Relaxed crystal structures

Na2Mg3Cl8 (R-3m), relaxed in r2SCAN:
{"group": "R-3m", "cell": {"a": 7.352, "c": 19.522}, "sites": [["Na", "6c", 0, 0, 0.3417], ["Mg", "9d", 0.5, 0, 0.5], ["Cl", "6c", 0, 0, 0.0963], ["Cl", "18h", 0.1585, 0.8415, 0.2387]]}

Na2ZrCl6 (P21/c), relaxed in r2SCAN:
{"group": "P2_1/n", "cell": {"a": 6.627, "b": 7.029, "c": 9.93, "beta": 93.67}, "sites": [["Zr", "2a", 0, 0, 0], ["Na", "4e", 0.5446, 0.9062, 0.2298], ["Cl", "4e", 0.1494, 0.0545, 0.2317], ["Cl", "4e", 0.6995, 0.1861, 0.0576], ["Cl", "4e", 0.1644, 0.2941, 0.9238]]}

K3NaCl4 (Pm-3m), relaxed in r2SCAN:
{"group": "Pm-3m", "cell": {"a": 6.164}, "sites": [["Na", "1a", 0, 0, 0], ["K", "3c", 0, 0.5, 0.5], ["Cl", "3d", 0.5, 0, 0], ["Cl", "1b", 0.5, 0.5, 0.5]]}

K3NaCl4 (P4/mbm), relaxed in r2SCAN:
{"group": "P4/mbm", "cell": {"a": 8.738, "c": 6.161}, "sites": [["Na", "2d", 0, 0.5, 0], ["K", "2a", 0, 0, 0], ["K", "4h", 0.2496, 0.7496, 0.5], ["Cl", "4g", 0.2334, 0.7334, 0], ["Cl", "2c", 0, 0.5, 0.5], ["Cl", "2b", 0, 0, 0.5]]}

NaTl3Cl4 (Pm-3m), relaxed in r2SCAN:
{"group": "Pm-3m", "cell": {"a": 6.318}, "sites": [["Na", "1a", 0, 0, 0], ["Tl", "3c", 0, 0.5, 0.5], ["Cl", "3d", 0.5, 0, 0], ["Cl", "1b", 0.5, 0.5, 0.5]]}

K2NaCl3 (Cmmm), relaxed in r2SCAN:
{"group": "Cmmm", "cell": {"a": 6.131, "b": 18.276, "c": 6.124}, "sites": [["Na", "4i", 0, 0.3307, 0], ["K", "2a", 0, 0, 0], ["K", "2c", 0.5, 0, 0.5], ["K", "4j", 0, 0.168, 0.5], ["Cl", "2b", 0.5, 0, 0], ["Cl", "2d", 0, 0, 0.5], ["Cl", "4i", 0, 0.1758, 0], ["Cl", "4j", 0, 0.3345, 0.5]]}

NaTaCl6 (P42/mcm), relaxed in r2SCAN:
{"group": "P4_2/mcm", "cell": {"a": 6.01, "c": 11.743}, "sites": [["Ta", "2a", 0, 0, 0], ["Na", "2d", 0.5, 0.5, 0.25], ["Cl", "4i", 0.2767, 0.2767, 0], ["Cl", "8o", 0.1966, 0.1966, 0.642]]}

K7Na3Cl10 (Cmmm), relaxed in r2SCAN:
{"group": "Cmmm", "cell": {"a": 6.147, "b": 30.585, "c": 6.141}, "sites": [["Na", "2a", 0, 0, 0], ["Na", "4i", 0, 0.2015, 0], ["K", "4i", 0, 0.3976, 0], ["K", "4j", 0, 0.0998, 0.5], ["K", "4j", 0, 0.2987, 0.5], ["K", "2c", 0.5, 0, 0.5], ["Cl", "4i", 0, 0.1006, 0], ["Cl", "4i", 0, 0.2936, 0], ["Cl", "2b", 0.5, 0, 0], ["Cl", "2d", 0, 0, 0.5], ["Cl", "4j", 0, 0.199, 0.5], ["Cl", "4j", 0, 0.3992, 0.5]]}

K7Na3Cl10 (Cmmm), relaxed in PBEsol:
{"group": "Cmmm", "cell": {"a": 6.102, "b": 30.373, "c": 6.097}, "sites": [["Na", "2a", 0, 0, 0], ["Na", "4i", 0, 0.2014, 0], ["K", "4i", 0, 0.3977, 0], ["K", "4j", 0, 0.0998, 0.5], ["K", "4j", 0, 0.2987, 0.5], ["K", "2c", 0.5, 0, 0.5], ["Cl", "4i", 0, 0.1006, 0], ["Cl", "4i", 0, 0.2938, 0], ["Cl", "2b", 0.5, 0, 0], ["Cl", "2d", 0, 0, 0.5], ["Cl", "4j", 0, 0.1991, 0.5], ["Cl", "4j", 0, 0.3993, 0.5]]}

K7Na3Cl10 (R-3m), relaxed in r2SCAN:
{"group": "R-3m", "cell": {"a": 4.288, "c": 106.406}, "sites": [["Na", "3a", 0, 0, 0], ["Na", "6c", 0, 0, 0.0993], ["K", "6c", 0, 0, 0.6986], ["K", "6c", 0, 0, 0.4007], ["K", "6c", 0, 0, 0.7979], ["K", "3b", 0, 0, 0.5], ["Cl", "6c", 0, 0, 0.3475], ["Cl", "6c", 0, 0, 0.0497], ["Cl", "6c", 0, 0, 0.7518], ["Cl", "6c", 0, 0, 0.4468], ["Cl", "6c", 0, 0, 0.149]]}
